Relaxed surfaces of AlC3Si3N (R3m)

Miller indices refer to the conventional cell with roughly a = 3.1 Å, c = 30.2 Å. A slab's termination, or an adsorbate's site, needn't be the most stable one. Unless it was free, the lattice is the bulk crystal's, which may come from another functional.

A (11-20) slab (7 Al, 21 C, 7 N and 21 Si atoms), relaxed in r2SCAN:
56
Lattice="5.3389 0 0 1.7796 10.0819 0 0 0 23.1672" pbc="T T F"
C 5.314 1.932 6.968
C 3.546 4.464 6.97
C 1.766 6.961 6.956
N 5.352 9.304 7.015
Al 5.178 0.081 7.085
Si 3.747 2.698 7.21
Si 1.963 5.198 7.205
Si 5.513 7.665 7.216
Si 0.878 2.554 8.447
Si 2.647 7.609 8.442
Al 4.414 10.068 8.443
C 2.643 1.952 8.481
C 0.865 4.463 8.483
Si 4.439 5.086 8.453
C 4.409 6.984 8.506
N 2.647 9.381 8.475
Al 5.315 0.004 10.04
C 5.341 1.979 10.039
C 3.561 4.489 10.038
C 1.771 7.014 10.036
N 5.308 9.384 10.04
Si 3.562 2.572 10.054
Si 1.78 5.093 10.052
Si 5.325 7.608 10.059
C 2.656 1.972 11.584
Si 0.877 2.568 11.584
C 0.878 4.486 11.584
Si 4.435 5.083 11.584
C 4.426 7 11.584
Si 2.646 7.607 11.584
N 2.646 9.386 11.584
Al 4.426 10.081 11.584
Al 5.315 0.004 13.127
C 5.341 1.979 13.128
Si 3.562 2.572 13.113
C 3.561 4.489 13.129
Si 1.78 5.093 13.116
C 1.771 7.014 13.131
Si 5.325 7.608 13.108
N 5.308 9.384 13.128
C 2.643 1.952 14.686
Si 0.878 2.554 14.721
C 0.865 4.463 14.685
Si 4.439 5.086 14.714
C 4.409 6.984 14.662
Si 2.647 7.609 14.725
N 2.647 9.381 14.693
Al 4.414 10.068 14.724
Si 3.747 2.698 15.957
Si 1.963 5.198 15.963
Si 5.513 7.665 15.951
Al 5.178 0.081 16.082
C 5.314 1.932 16.199
C 3.546 4.464 16.198
C 1.766 6.961 16.211
N 5.352 9.304 16.152

A (01-12) slab (4 Al, 12 C, 4 N and 12 Si atoms), relaxed in r2SCAN with the first 16 atoms held:
32
Lattice="3.0824 0 0 0 10.2377 0 0 0 23.4567" pbc="T T F"
Si 1.541 7.028 9.589
N 1.541 8.781 9.898
Si 0 4.395 10.028
C 0 6.284 10.361
Si 1.541 1.762 10.466
C 1.541 3.649 10.799
Al 0 9.317 10.896
C 0 1.02 11.239
Si 0 6.564 12.218
N 0 8.317 12.527
Si 1.541 3.931 12.656
C 1.541 5.82 12.99
Si 0 1.298 13.095
C 0 3.185 13.428
Al 1.541 8.853 13.525
C 1.541 0.556 13.868
Si 1.541 4.782 7.122
Si 0 7.544 7.26
N 0 9.189 7.345
C 1.541 6.689 7.671
C 0 4.122 8.123
Si 0 2.346 8.175
Al 1.541 9.756 8.185
C 1.541 1.466 8.538
Si 1.541 5.982 14.915
N 1.541 7.76 15.129
Si 0 3.479 15.322
C 0 5.295 15.579
C 1.541 2.541 15.769
Si 1.541 0.679 15.927
Al 0 8.305 16.019
C 0 10.127 16.428

A (01-12) slab (4 Al, 12 C, 4 N and 12 Si atoms), relaxed in r2SCAN with the first 16 atoms held:
32
Lattice="3.0824 0 0 0 10.2377 0 0 0 23.4567" pbc="T T F"
Si 1.541 7.028 9.589
N 1.541 8.781 9.898
Si 0 4.395 10.028
C 0 6.284 10.361
Si 1.541 1.762 10.466
C 1.541 3.649 10.799
Al 0 9.317 10.896
C 0 1.02 11.239
Si 0 6.564 12.218
N 0 8.317 12.527
Si 1.541 3.931 12.656
C 1.541 5.82 12.99
Si 0 1.298 13.095
C 0 3.185 13.428
Al 1.541 8.853 13.525
C 1.541 0.556 13.868
Si 1.541 4.791 7.126
Si 0 7.544 7.255
N 0 9.19 7.346
C 1.541 6.69 7.671
C 0 4.122 8.117
Si 0 2.344 8.173
Al 1.541 9.755 8.186
C 1.541 1.466 8.537
Si 1.541 6.019 14.913
N 1.541 7.794 15.136
Si 0 3.528 15.361
C 0 5.344 15.574
Si 1.541 0.756 15.847
C 1.541 2.619 15.808
Al 0 8.352 16.016
C 0 10.194 16.376

A (10-11) slab (8 Al, 24 C, 8 N and 24 Si atoms), relaxed in r2SCAN with the first 28 atoms held:
64
Lattice="6.1648 0 0 -1.5412 10.1211 0 0 0 23.6173" pbc="T T F"
Si 0 2.721 9.788
Si 3.082 2.721 9.788
N 1.541 9.586 10.075
N 4.624 9.586 10.075
Si 1.541 7.813 10.231
Si 4.624 7.813 10.231
C 1.541 2.206 10.726
C 4.624 2.206 10.726
Al 1.541 0.242 10.9
Al 4.624 0.242 10.9
C 0 7.295 11.17
C 3.082 7.295 11.17
Si 0 5.384 11.339
Si 3.082 5.384 11.339
C 1.541 4.864 12.278
C 4.624 4.864 12.278
Si 1.541 2.955 12.447
Si 4.624 2.955 12.447
N 0 9.821 12.734
N 3.082 9.821 12.734
Si 0 8.048 12.891
Si 3.082 8.048 12.891
C 0 2.44 13.385
C 3.082 2.44 13.385
Al 0 0.477 13.559
Al 3.082 0.477 13.559
C 1.541 7.53 13.83
C 4.624 7.53 13.83
C 2.326 4.299 7.098
C 3.839 4.299 7.098
Si 1.646 2.661 7.392
Si 4.517 2.661 7.396
N -0.018 9.282 7.491
N 3.1 9.291 7.485
Si -0.012 7.673 7.81
Si 3.094 7.686 7.811
C 0 2.027 7.944
Al 0.001 0.017 8.12
C 3.081 1.778 8.054
Al 1.539 10.012 8.169
C 1.544 6.99 8.466
C 4.62 6.972 8.478
Si 1.619 5.085 8.632
Si 4.544 5.077 8.637
C 0.002 4.611 9.518
C 3.079 4.634 9.694
Si 1.537 5.625 13.984
Si 4.627 5.623 14.01
C -0.022 5.049 14.934
C 3.104 5.046 14.926
Si -0.001 3.147 15.19
Si 3.084 3.145 15.191
N 1.541 10.032 15.423
N 4.625 10.008 15.422
Si 4.625 8.226 15.61
Si 1.542 8.275 15.658
C 1.54 2.613 15.986
C 4.624 2.617 15.992
Al 1.535 0.762 16.063
Al 4.631 0.763 16.052
Si 2.704 6.007 16.446
Si 0.381 6.009 16.451
C -0.014 7.73 16.454
C 3.098 7.729 16.452

A (0001) slab (2 Al, 6 C, 2 N and 6 Si atoms), relaxed in r2SCAN with the first 8 atoms held:
16
Lattice="3.0824 0 0 -1.5412 2.6694 0 0 0 32.1124" pbc="T T F"
C 0 1.78 11.991
Si 0 0 12.589
N 0 0 14.369
Al 0 1.78 15.071
C 0 1.78 17.042
Si 0 0 17.638
C 0 0 19.554
Si 1.541 0.89 20.155
C 0 0 7.121
Si 1.541 0.89 7.487
C 1.541 0.89 9.488
Si 0 1.78 10.062
C 1.541 0.89 22.077
Si 0 1.78 22.668
N 0 1.78 24.459
Al 1.541 0.89 25.199

A (10-14) slab (5 Al, 15 C, 5 N and 15 Si atoms), relaxed in r2SCAN with the first 16 atoms held:
40
Lattice="3.0824 0 0 0 10.6917 0 0 0 26.7077" pbc="T T F"
Al 0 0.007 11.171
Si 1.541 8.062 11.158
C 0 4.827 11.356
Si 0 3.02 11.994
C 0 7.794 12.196
Si 0 5.986 12.835
C 1.541 2.754 13.032
N 0 10.629 13.083
Al 1.541 0.895 13.688
Si 0 8.951 13.675
C 1.541 5.715 13.874
Si 1.541 3.909 14.512
C 1.541 8.683 14.713
Si 1.541 6.874 15.352
C 0 3.643 15.549
N 1.541 0.826 15.6
Si 0 1.887 7.297
C 1.541 1.057 7.916
Si 0 4.37 7.865
N 0 8.792 8.108
Al 1.541 9.731 8.508
Si 0 7.194 8.671
C 1.541 3.951 8.907
Si 1.541 2.186 9.541
C 1.541 6.864 9.683
Si 1.541 5.112 10.349
C 0 1.857 10.518
N 1.541 9.754 10.545
Si 1.541 9.847 16.126
Al 0 1.785 16.23
C 0 6.581 16.469
Si 0 4.728 17.124
C 0 9.581 17.066
Si 0 7.84 17.869
C 1.541 4.309 18.008
N 0 1.494 18.395
Al 1.541 2.568 18.632
Si 0 10.426 18.727
C 1.541 8.285 18.848
C 1.541 9.587 19.317

A (01-15) slab (5 Al, 15 C, 5 N and 15 Si atoms), relaxed in r2SCAN with the first 16 atoms held:
40
Lattice="3.0824 0 0 1.5412 11.0199 0 0 0 26.5026" pbc="T T F"
Al 1.541 4.56 11.42
Si 3.082 7.268 11.642
Si 1.541 9.93 11.844
Si 1.541 1.571 12.046
C 1.541 6.364 12.216
C 3.082 9.021 12.416
C 3.082 0.665 12.619
N 1.541 3.2 12.765
Al 3.082 3.482 13.862
Si 1.541 6.19 14.085
Si 3.082 8.852 14.287
Si 3.082 0.494 14.489
C 3.082 5.286 14.658
C 1.541 7.943 14.858
C 3.082 10.607 15.061
N 3.082 2.122 15.207
Si 3.082 0.919 7.269
Si 1.541 3.714 7.314
C 1.541 0.099 7.498
C 3.082 2.76 7.622
N 1.541 5.261 7.935
Al 3.082 5.627 8.86
Si 3.082 11.006 9.338
Si 1.541 8.361 9.453
Si 3.082 2.653 9.619
C 3.082 7.442 9.683
C 1.541 10.11 9.955
C 1.541 1.728 10.158
N 3.082 4.28 10.305
Al 1.541 2.384 16.294
Si 3.082 5.143 16.583
Si 1.541 7.876 16.892
Si 3.082 10.352 16.943
C 1.541 4.223 17.138
C 3.082 6.912 17.098
C 1.541 9.607 17.52
N 1.541 0.99 17.563
Al 3.082 1.044 18.608
Si 1.541 3.461 18.835
C 3.082 2.804 19.394
